Relaxed surfaces of Sc2VIr5B2 (P4/mbm)

Miller indices refer to the conventional cell with roughly a = 9.3 Å, c = 3.1 Å. A slab's termination, or an adsorbate's site, needn't be the most stable one. Unless it was free, the lattice is the bulk crystal's, which may come from another functional.

A (311) slab (20 B, 50 Ir, 20 Sc and 10 V atoms, net moment 2.1 μB), relaxed in r2SCAN:
100
Lattice="9.8588 0 0 -2.8581 12.8128 0 0 0 25.524" pbc="T T F"
Ir 2.978 12.35 7.883
B 1.412 4.077 8.051
Sc -0.064 7.692 8.103
Sc 4.594 9.817 8.144
Ir 2.295 2.19 8.307
B 6.967 1.308 8.391
V 6.912 6.055 8.459
B 6.974 10.834 8.454
V 0.624 12.424 8.504
Sc -0.337 2.103 8.638
Ir -0.531 4.946 8.556
B 2.615 8.159 8.572
Ir 7.12 8.744 8.596
Ir 2.012 6.083 8.658
Ir 5.532 12.414 8.652
Ir 6.893 3.404 8.794
Sc 4.089 4.112 8.753
Ir 4.497 7.143 8.88
Ir 1.825 10.069 9.03
Ir -1.756 12.466 9.65
Ir 4.941 1.468 9.654
Sc -0.881 9.945 10.031
B 0.495 5.926 10.105
Ir 1.453 3.885 10.291
Sc 3.554 11.789 10.371
Ir -1.488 6.917 10.523
B 9.022 0.005 10.607
V 2.549 1.55 10.559
B 5.897 3.182 10.598
V 6.01 7.949 10.574
Ir 6.181 10.577 10.574
Ir 7.487 1.567 10.681
Ir 1.065 7.999 10.665
Ir 5.886 5.364 10.811
Sc 8.566 4.084 10.937
Ir 3.644 9.007 10.887
Sc 3.156 6.093 11.059
B 1.721 10.066 11.128
Ir 0.769 12.073 11.161
Ir 0.159 1.648 11.739
Ir 3.989 3.449 11.705
B -0.449 7.876 12.188
Ir 0.495 5.83 12.3
Sc -1.868 11.79 12.315
Sc 5.431 0.991 12.436
Ir 7.487 8.886 12.598
Ir 5.246 12.533 12.611
B 8.083 1.938 12.75
V 1.595 3.527 12.762
Ir 6.524 3.527 12.762
B 4.966 5.116 12.774
Ir 0.166 9.933 12.762
V 5.095 9.933 12.762
Ir 4.945 7.333 12.913
Ir 2.704 10.981 12.926
Sc 7.617 6.063 13.088
Ir 2.695 1.224 13.224
Sc 2.2 8.076 13.208
B 0.781 11.991 13.336
Ir -0.799 3.604 13.819
Ir 3.031 5.406 13.785
Ir -0.437 7.793 14.363
B -1.389 9.8 14.396
Sc 0.034 0.961 14.465
Sc 4.483 2.969 14.587
Ir 6.547 10.859 14.637
Ir 7.163 1.69 14.713
Ir 5.562 5.486 14.843
B 7.152 3.871 14.926
B 4.026 7.049 14.917
Ir -0.733 11.868 14.859
Ir 4.678 0.136 15.001
V 0.641 5.504 14.965
Ir 4.009 9.29 14.95
V 4.181 11.917 14.95
Ir 1.737 3.168 15.233
Sc 6.637 8.078 15.153
B 2.695 1.128 15.419
Sc 1.213 9.921 15.493
Ir 8.108 5.586 15.87
Ir 2.088 7.4 15.874
Ir -1.493 9.797 16.494
Ir 5.693 12.723 16.644
Ir 6.156 3.649 16.73
Sc 8.96 2.941 16.771
Ir 1.178 0.97 16.866
Sc 3.527 4.951 16.886
Ir 4.659 7.453 16.872
Ir 3.071 11.123 16.928
Ir 3.721 2.107 16.968
V -0.293 7.442 17.02
B -2.283 11.707 16.952
V 6.137 0.999 17.065
B 6.082 5.745 17.133
B 3.217 9.032 17.07
Ir 0.895 4.864 17.217
Sc 5.597 10.05 17.38
Sc 0.396 12.174 17.421
B 1.778 2.977 17.473
Ir 7.213 7.516 17.641

A (311) slab (20 B, 50 Ir, 20 Sc and 10 V atoms, net moment 1.6 μB), relaxed in r2SCAN with the first 36 atoms held:
100
Lattice="9.8588 0 0 -2.8581 12.8128 0 0 0 25.0432" pbc="T T F"
B 6.186 12.764 10.638
V 2.548 1.54 10.659
Ir 7.477 1.54 10.659
B 5.91 3.129 10.681
Ir 1.119 7.947 10.659
V 6.048 7.947 10.659
Ir 5.895 5.316 10.839
Ir 3.627 8.99 10.808
Sc 8.573 4.094 10.972
Sc 3.167 6.094 11.098
Ir 0.795 12.004 11.14
B 1.733 10.022 11.202
Ir 0.127 1.616 11.711
Ir 4.016 3.451 11.738
B -0.448 7.857 12.246
Ir 0.489 5.876 12.309
Sc -1.883 11.786 12.35
Sc 5.428 0.973 12.476
Ir 7.516 8.89 12.641
Ir 5.248 12.563 12.609
B 8.092 1.937 12.768
V 1.595 3.527 12.789
Ir 6.524 3.527 12.789
B 4.957 5.116 12.811
Ir 0.166 9.933 12.789
V 5.095 9.933 12.789
Ir 2.674 10.977 12.938
Ir 4.943 7.303 12.969
Sc 7.62 6.081 13.102
Sc 2.215 8.081 13.229
Ir 2.701 1.177 13.27
B 0.78 12.009 13.333
Ir 9.033 3.602 13.841
Ir 3.063 5.438 13.868
Ir -0.463 7.863 14.439
B -1.401 9.844 14.376
Ir -0.906 10.592 7.857
Ir 2.973 12.419 7.886
B 1.415 4.032 8.082
Sc -0.01 7.792 8.088
Sc 4.533 9.783 8.169
B 6.902 10.799 8.184
B 6.968 1.303 8.427
Ir 2.33 2.17 8.381
V 6.939 6.044 8.501
Ir -0.522 4.924 8.582
B 2.637 8.102 8.645
Ir 7.04 8.68 8.584
V 0.636 12.357 8.56
Sc -0.328 2.08 8.673
Ir 2.038 6.034 8.679
Ir 5.554 12.364 8.66
Ir 6.885 3.41 8.833
Sc 4.115 4.111 8.782
Ir 4.542 7.099 8.91
Ir 1.777 10.019 9.026
Ir 4.919 1.484 9.7
Ir -1.741 12.482 9.725
B 0.508 5.908 10.101
Sc -0.924 9.804 10.238
Ir 1.461 3.87 10.338
Sc 3.53 11.778 10.35
Ir -1.468 6.916 10.531
Ir 6.175 10.54 10.598
Sc 0.025 0.963 14.485
Sc 4.481 2.974 14.611
Ir 6.533 10.853 14.648
Ir 7.147 1.689 14.746
B 7.174 3.9 14.946
Ir 5.588 5.484 14.868
Ir -0.735 11.887 14.879
Ir 4.674 0.135 15.039
V 0.636 5.515 14.963
B 4.04 7.078 14.961
Ir 4.028 9.3 14.98
V 4.183 11.93 14.959
Ir 1.726 3.174 15.249
Sc 6.71 8.014 15.341
B 2.689 1.132 15.464
Sc 1.246 9.961 15.506
Ir 2.078 7.444 15.928
Ir 8.092 5.614 15.968
Ir -1.44 9.811 16.48
Ir 6.17 3.643 16.743
Ir 5.691 12.733 16.668
Sc 8.947 2.943 16.798
Ir 1.168 0.986 16.899
Sc 3.523 4.93 16.921
Ir 4.689 7.395 16.89
Ir 3.719 2.119 16.994
V -0.345 7.504 16.985
Ir 3.09 11.14 16.957
B -2.282 11.709 16.983
V 6.135 1.013 17.089
B 6.091 5.797 17.06
B 3.189 9.043 17.082
Ir 0.856 4.864 17.22
Sc 5.569 10.071 17.354
B 1.786 3.002 17.493
Sc 0.383 12.176 17.45

A (111) slab (16 B, 40 Ir, 16 Sc and 8 V atoms), relaxed in r2SCAN with the first 30 atoms held:
80
Lattice="9.8588 0 0 0.9527 9.8127 0 0 0 25.848" pbc="T T F"
B 8.092 0.678 11.035
B 5.91 3.082 11.035
Sc 4.12 5.054 11.035
Sc 0.975 8.519 11.035
Ir 1.442 3.895 11.446
Ir 9.422 5.965 11.446
B 3.639 7.776 11.717
Ir 4.016 2.323 11.839
Ir 8.106 8.679 11.839
Sc 8.573 3.307 12.018
V 1.595 1.448 12.426
Ir 6.524 1.448 12.426
Ir 2.071 6.354 12.426
V 7.001 6.354 12.426
Sc 5.428 9.401 12.835
Ir 9.033 0.572 13.013
Ir 5.895 4.029 13.013
B 0.504 4.932 13.136
Ir 4.58 6.743 13.406
Ir 2.701 8.813 13.406
B 4.957 2.217 13.817
Sc 3.167 4.189 13.817
Sc 9.882 7.654 13.817
B 8.092 9.626 13.817
Ir 0.489 3.03 14.228
Ir 8.469 5.101 14.228
B 2.686 6.912 14.498
Ir 3.063 1.459 14.621
Ir 7.154 7.814 14.621
Sc 7.62 2.442 14.799
Ir 0.999 2.182 7.832
Ir 7.674 5.69 7.832
B 2.151 6.426 7.816
Ir 3.53 0.671 8.155
Sc 5.078 5.945 8.168
Ir 6.415 8.355 8.155
Sc 1.955 9.386 8.168
B 9.032 1.445 8.312
B 6.764 3.944 8.312
B 4.426 8.491 8.575
Ir 2.463 4.722 8.833
Ir 10.344 6.901 8.833
Sc 9.483 4.133 8.96
Ir 4.949 3.281 9.186
Ir 9.15 9.516 9.186
V 2.605 2.318 9.618
Ir 7.53 2.36 9.62
Ir 3.106 7.293 9.635
V 7.964 7.275 9.618
Sc 5.507 0.524 9.922
B 1.433 5.774 10.342
Ir 0.186 1.477 10.373
Ir 6.894 4.949 10.372
Ir 5.58 7.607 10.744
Ir 3.657 9.725 10.744
Ir 1.133 5.502 15.149
V 0.65 0.606 15.245
Ir 5.621 0.628 15.159
V 6.071 5.496 15.245
Sc 4.485 8.545 15.56
Ir 4.901 3.186 15.806
Ir 9.05 9.476 15.806
B 9.406 4.063 15.921
Ir 3.599 5.876 16.223
Ir 1.742 7.921 16.223
Sc 2.199 3.27 16.714
Sc 8.874 6.778 16.714
B 4.049 1.543 16.873
Ir 9.292 2.082 16.887
Ir 7.423 4.142 16.886
B 7.337 8.788 16.881
Ir 2.168 0.475 17.179
Ir 6.092 7.02 17.177
B 1.726 6.041 17.315
Sc 6.652 1.565 17.61
Ir 10.107 4.699 17.712
Ir 5.629 9.583 17.742
V 5.33 4.825 17.856
V 10.722 9.747 17.855
Sc 3.614 7.755 18.336

A (100) slab (8 B, 20 Ir, 8 Sc and 4 V atoms), relaxed in r2SCAN with the first 20 atoms held:
40
Lattice="3.0647 0 0 0 9.3704 0 0 0 33.1342" pbc="T T F"
Sc 0 3.031 12.135
Ir 1.532 0.662 12.527
Ir 1.532 5.347 13.12
Sc 0 7.716 13.512
B 0 1.148 14.018
Ir 1.532 2.639 14.504
Ir 1.532 0 15.166
V 0 4.685 15.166
Ir 1.532 6.731 15.828
B 0 8.223 16.314
Sc 0 1.654 16.82
Ir 1.532 4.023 17.212
Ir 1.532 8.708 17.805
Sc 0 6.339 18.197
B 0 3.538 18.704
Ir 1.532 2.046 19.189
V 0 0 19.851
Ir 1.532 4.685 19.851
Ir 1.532 7.324 20.513
B 0 5.833 20.999
Sc 0 1.524 7.588
Ir 1.532 3.873 7.859
Ir 1.532 8.776 8.582
Sc 0 6.394 8.7
B 0 3.586 9.237
Ir 1.532 2.044 9.965
V 0 9.338 10.382
Ir 1.532 4.75 10.467
Ir 1.532 7.379 11.199
B 0 5.83 11.599
Sc 0 3.053 21.517
Ir 1.532 0.665 21.869
Ir 1.532 5.359 22.493
Sc 0 7.785 22.822
B 0 1.257 23.48
Ir 1.532 2.737 23.762
Ir 1.532 0.067 24.547
V 0 4.632 24.63
Ir 1.532 6.743 25.001
B 0 8.098 25.272
